Relaxed structures from a DFT study of Co(tmeda) adsorbed on Si-terminated CoSi2(111)

They can include metastable forms and reference structures, such as a clean host or a free molecule. Learned potentials proposed many of the starting structures, and made any amorphous part.

A slab (C6Co37H16N2Si72), relaxed in rev-vdW-DF2 with the first 54 atoms held:
133
Lattice="11.3475 0 0 -5.6737 9.8272 0 0 0 30" pbc="T T F"
Si 0 2.184 6
Si 3.783 2.184 6
Si 7.565 2.184 6
Si -1.891 5.46 6
Si 1.891 5.46 6
Si 5.674 5.46 6
Si -3.782 8.735 6
Si 0 8.735 6
Si 3.783 8.735 6
Co 1.891 1.092 6.772
Co 5.674 1.092 6.772
Co 9.456 1.092 6.772
Co 0 4.368 6.772
Co 3.783 4.368 6.772
Co 7.565 4.368 6.772
Co -1.891 7.643 6.772
Co 1.891 7.643 6.772
Co 5.674 7.643 6.772
Si 0 0 7.544
Si 3.783 0 7.544
Si 7.565 0 7.544
Si -1.891 3.276 7.544
Si 1.891 3.276 7.544
Si 5.674 3.276 7.544
Si -3.783 6.552 7.544
Si 0 6.552 7.544
Si 3.783 6.552 7.544
Si 1.891 1.092 9.088
Si 5.674 1.092 9.088
Si 9.456 1.092 9.088
Si 0 4.368 9.088
Si 3.783 4.368 9.088
Si 7.565 4.368 9.088
Si -1.891 7.643 9.088
Si 1.891 7.643 9.088
Si 5.674 7.643 9.088
Co 0 0 9.861
Co 3.783 0 9.861
Co 7.565 0 9.861
Co -1.891 3.276 9.861
Co 1.891 3.276 9.861
Co 5.674 3.276 9.861
Co -3.783 6.552 9.861
Co 0 6.552 9.861
Co 3.783 6.552 9.861
Si 0 2.184 10.633
Si 3.783 2.184 10.633
Si 7.565 2.184 10.633
Si -1.891 5.46 10.633
Si 1.891 5.46 10.633
Si 5.674 5.46 10.633
Si -3.782 8.735 10.633
Si 0 8.735 10.633
Si 3.783 8.735 10.633
Si -1.867 3.263 12.178
Si 1.925 3.257 12.183
Si 5.714 3.261 12.196
Si -3.751 6.526 12.195
Si 0.031 6.531 12.194
Si 3.82 6.532 12.199
Si -5.642 9.805 12.181
Si -1.859 9.809 12.191
Si 1.926 9.812 12.195
Co 0.018 2.169 12.923
Co 3.819 2.176 12.937
Co 7.599 2.174 12.947
Co -1.867 5.439 12.946
Co 1.925 5.439 12.941
Co -3.759 8.709 12.935
Co 0.027 8.72 12.934
Co 3.816 8.718 12.944
Co 5.707 5.44 12.956
Si 1.932 1.068 13.683
Si 5.699 1.081 13.714
Si 9.47 1.072 13.726
Si 0.023 4.366 13.716
Si 3.807 4.353 13.728
Si 7.593 4.352 13.742
Si -1.869 7.632 13.712
Si 1.916 7.63 13.71
Si 5.698 7.63 13.727
Si 0.044 2.168 15.15
Si 3.813 2.152 15.259
Si 7.609 2.165 15.265
Si -1.856 5.442 15.264
Si 1.913 5.44 15.255
Si 5.713 5.439 15.272
Si -3.747 8.73 15.258
Si 0.029 8.723 15.257
Si 3.811 8.733 15.26
Co 1.923 1.073 15.965
Co 5.705 1.078 16.017
Co 9.497 1.089 16.042
Co 0.021 4.341 16.023
Co 3.809 4.347 16.048
Co -1.867 7.641 16.013
Co 1.931 7.623 16.015
Co 5.702 7.634 16.045
Co 7.617 4.341 16.072
Si 1.93 3.269 16.709
Si 5.702 3.26 16.681
Si -3.755 6.543 16.685
Si 0.025 6.54 16.652
Si 3.81 6.537 16.684
Si 1.913 9.811 16.669
Si 3.803 0.014 16.772
Si 5.695 9.782 16.765
Si -1.89 3.274 16.873
Co 0.033 2.144 17.443
H -4.024 9.682 18.798
N 3.713 0.055 19.1
H 2.555 2.422 19.067
H -2.309 7.794 19.116
H -0.596 8.27 19.09
H 5.7 0.693 19.302
H 4.533 2.016 19.259
H 1.002 4.205 19.442
N 0.53 2.136 19.467
C -1.581 8.515 19.51
C 2.312 0.311 19.552
C 4.704 1.004 19.643
C 1.959 1.788 19.739
H -0.708 3.827 19.762
H 11.062 0.207 19.851
H 9.93 1.561 20.029
C 0.325 3.52 19.968
C -0.385 1.237 20.211
H -3.515 9.6 20.506
H -1.543 8.45 20.614
H 4.675 1.007 20.749
H 2.192 2.092 20.779
H 0.521 3.562 21.057
H -0.17 1.278 21.297

A slab (C6Co37H16N2Si72), relaxed in rev-vdW-DF2 with the first 54 atoms held:
133
Lattice="11.3475 0 0 -5.6737 9.8272 0 0 0 30" pbc="T T F"
Si 0 2.184 6
Si 3.783 2.184 6
Si 7.565 2.184 6
Si -1.891 5.46 6
Si 1.891 5.46 6
Si 5.674 5.46 6
Si -3.782 8.735 6
Si 0 8.735 6
Si 3.783 8.735 6
Co 1.891 1.092 6.772
Co 5.674 1.092 6.772
Co 9.456 1.092 6.772
Co 0 4.368 6.772
Co 3.783 4.368 6.772
Co 7.565 4.368 6.772
Co -1.891 7.643 6.772
Co 1.891 7.643 6.772
Co 5.674 7.643 6.772
Si 0 0 7.544
Si 3.783 0 7.544
Si 7.565 0 7.544
Si -1.891 3.276 7.544
Si 1.891 3.276 7.544
Si 5.674 3.276 7.544
Si -3.783 6.552 7.544
Si 0 6.552 7.544
Si 3.783 6.552 7.544
Si 1.891 1.092 9.088
Si 5.674 1.092 9.088
Si 9.456 1.092 9.088
Si 0 4.368 9.088
Si 3.783 4.368 9.088
Si 7.565 4.368 9.088
Si -1.891 7.643 9.088
Si 1.891 7.643 9.088
Si 5.674 7.643 9.088
Co 0 0 9.861
Co 3.783 0 9.861
Co 7.565 0 9.861
Co -1.891 3.276 9.861
Co 1.891 3.276 9.861
Co 5.674 3.276 9.861
Co -3.783 6.552 9.861
Co 0 6.552 9.861
Co 3.783 6.552 9.861
Si 0 2.184 10.633
Si 3.783 2.184 10.633
Si 7.565 2.184 10.633
Si -1.891 5.46 10.633
Si 1.891 5.46 10.633
Si 5.674 5.46 10.633
Si -3.782 8.735 10.633
Si 0 8.735 10.633
Si 3.783 8.735 10.633
Si -1.864 3.261 12.179
Si 1.922 3.259 12.182
Si 5.708 3.263 12.196
Si -3.753 6.531 12.194
Si 0.032 6.532 12.193
Si 3.818 6.535 12.196
Si -5.643 9.807 12.181
Si -1.863 9.811 12.194
Si 1.927 9.811 12.194
Co 0.022 2.168 12.932
Co 3.811 2.176 12.937
Co 7.597 2.174 12.945
Co -1.867 5.439 12.943
Co 1.924 5.441 12.939
Co -3.761 8.715 12.94
Co 0.027 8.72 12.929
Co 3.818 8.72 12.946
Co 5.704 5.446 12.955
Si 1.927 1.071 13.707
Si 5.698 1.084 13.704
Si 9.47 1.073 13.726
Si 0.024 4.368 13.716
Si 3.805 4.355 13.726
Si 7.591 4.354 13.735
Si -1.871 7.628 13.708
Si 1.917 7.63 13.706
Si 5.698 7.633 13.735
Si 0.035 2.174 15.161
Si 0.028 8.72 15.245
Si 3.8 2.165 15.251
Si 7.612 2.168 15.263
Si -1.855 5.436 15.26
Si 1.908 5.442 15.254
Si 5.707 5.449 15.27
Si -3.758 8.731 15.257
Si 3.817 8.738 15.264
Co 1.912 1.08 16.009
Co 5.704 1.09 16.002
Co 9.5 1.089 16.039
Co 0.026 4.348 16.022
Co 3.801 4.352 16.046
Co -1.871 7.624 16.007
Co 1.928 7.626 16.008
Co 7.607 4.345 16.059
Co 5.702 7.643 16.061
Si 5.691 3.269 16.673
Si -3.758 6.538 16.695
Si 3.806 6.54 16.684
Si 0.024 6.55 16.668
Si -1.86 9.813 16.659
Si 1.905 9.809 16.654
Si 1.932 3.28 16.761
Si -5.644 9.783 16.831
Si -1.887 3.291 16.856
Co 0.025 2.164 17.467
H 9.136 1.14 19.013
H 7.239 2.341 18.963
H 1.973 0.832 19.402
H 2.444 2.55 19.37
N 0.351 2.205 19.524
H 0.813 4.271 19.47
C 1.758 1.822 19.822
H -0.893 3.886 19.881
H 11.179 0.235 20.004
C 0.152 3.593 20.025
C 9.34 1.283 20.086
C 7.264 2.462 20.056
C -0.501 1.243 20.296
H 6.766 3.409 20.307
H 6.683 1.624 20.507
N 8.645 2.49 20.519
H 8.933 0.381 20.611
H 1.916 1.808 20.917
H 0.405 3.638 21.102
H -0.25 1.368 21.368
C 8.696 2.688 21.959
H 8.151 3.606 22.219
H -1.616 2.803 22.306
H 8.236 1.839 22.517

A slab (C6Co37H16N2Si72), relaxed in rev-vdW-DF2 with the first 54 atoms held:
133
Lattice="11.3475 0 0 -5.6737 9.8272 0 0 0 30" pbc="T T F"
Si 0 2.184 6
Si 3.783 2.184 6
Si 7.565 2.184 6
Si -1.891 5.46 6
Si 1.891 5.46 6
Si 5.674 5.46 6
Si -3.782 8.735 6
Si 0 8.735 6
Si 3.783 8.735 6
Co 1.891 1.092 6.772
Co 5.674 1.092 6.772
Co 9.456 1.092 6.772
Co 0 4.368 6.772
Co 3.783 4.368 6.772
Co 7.565 4.368 6.772
Co -1.891 7.643 6.772
Co 1.891 7.643 6.772
Co 5.674 7.643 6.772
Si 0 0 7.544
Si 3.783 0 7.544
Si 7.565 0 7.544
Si -1.891 3.276 7.544
Si 1.891 3.276 7.544
Si 5.674 3.276 7.544
Si -3.783 6.552 7.544
Si 0 6.552 7.544
Si 3.783 6.552 7.544
Si 1.891 1.092 9.088
Si 5.674 1.092 9.088
Si 9.456 1.092 9.088
Si 0 4.368 9.088
Si 3.783 4.368 9.088
Si 7.565 4.368 9.088
Si -1.891 7.643 9.088
Si 1.891 7.643 9.088
Si 5.674 7.643 9.088
Co 0 0 9.861
Co 3.783 0 9.861
Co 7.565 0 9.861
Co -1.891 3.276 9.861
Co 1.891 3.276 9.861
Co 5.674 3.276 9.861
Co -3.783 6.552 9.861
Co 0 6.552 9.861
Co 3.783 6.552 9.861
Si 0 2.184 10.633
Si 3.783 2.184 10.633
Si 7.565 2.184 10.633
Si -1.891 5.46 10.633
Si 1.891 5.46 10.633
Si 5.674 5.46 10.633
Si -3.782 8.735 10.633
Si 0 8.735 10.633
Si 3.783 8.735 10.633
Si -1.852 3.261 12.192
Si 1.916 3.262 12.178
Si 5.699 3.26 12.183
Si -3.756 6.534 12.199
Si 0.031 6.525 12.193
Si 3.815 6.53 12.192
Si -5.639 9.809 12.193
Si -1.865 9.813 12.183
Si 1.921 9.809 12.192
Co 0.036 2.168 12.944
Co 3.795 2.177 12.94
Co 7.596 2.179 12.928
Co 1.922 5.439 12.941
Co 0.018 8.711 12.929
Co 3.811 8.717 12.929
Co -1.861 5.441 12.951
Co 5.693 5.434 12.957
Co -3.752 8.727 12.954
Si 5.709 1.071 13.687
Si 9.48 1.08 13.7
Si 0.032 4.349 13.725
Si 7.584 4.357 13.721
Si -1.874 7.63 13.722
Si 1.912 7.628 13.704
Si 5.699 7.627 13.715
Si 1.901 1.076 13.751
Si 3.797 4.366 13.754
Si 3.816 2.162 15.166
Si 7.589 2.16 15.237
Si 0.03 8.73 15.239
Si 3.809 8.718 15.244
Si 0.04 2.161 15.263
Si -1.845 5.431 15.262
Si 1.931 5.441 15.257
Si 5.661 5.43 15.277
Si -3.762 8.752 15.272
Co 5.707 1.073 15.977
Co 9.483 1.083 15.994
Co 0.085 4.322 16.046
Co 7.582 4.354 16.036
Co -1.87 7.634 16.039
Co 1.914 7.627 16.002
Co 5.706 7.62 16.02
Co 1.915 1.119 16.095
Co 3.759 4.333 16.102
Si 0.02 6.543 16.636
Si -1.866 3.27 16.652
Si 5.727 3.267 16.73
Si -3.758 6.537 16.672
Si 3.798 6.553 16.695
Si -1.867 9.786 16.746
Si 1.924 9.812 16.658
Si 5.681 9.808 16.673
Si 1.845 3.267 17.142
Co 3.843 2.155 17.441
H -0.696 2.615 19.038
H -0.292 4.895 18.959
H 5.831 0.462 19.131
H 1.322 5.572 19.299
H 0.568 1.43 19.388
H 6.294 2.737 19.44
N 1.2 3.46 19.359
N 4.344 1.932 19.477
H -1.459 9.637 19.509
C 0.603 4.79 19.583
C 0.194 2.425 19.654
H 5.023 3.952 19.666
C 4.938 0.599 19.755
C 5.336 2.937 19.936
H 3.067 4.168 19.946
H 2.456 1.2 19.976
C 2.382 3.363 20.249
C 3.109 2.023 20.296
H 0.332 4.908 20.649
H -0.09 2.452 20.723
H 5.211 0.526 20.826
H 5.472 2.862 21.033
H 2.037 3.6 21.274
H 3.39 1.825 21.351
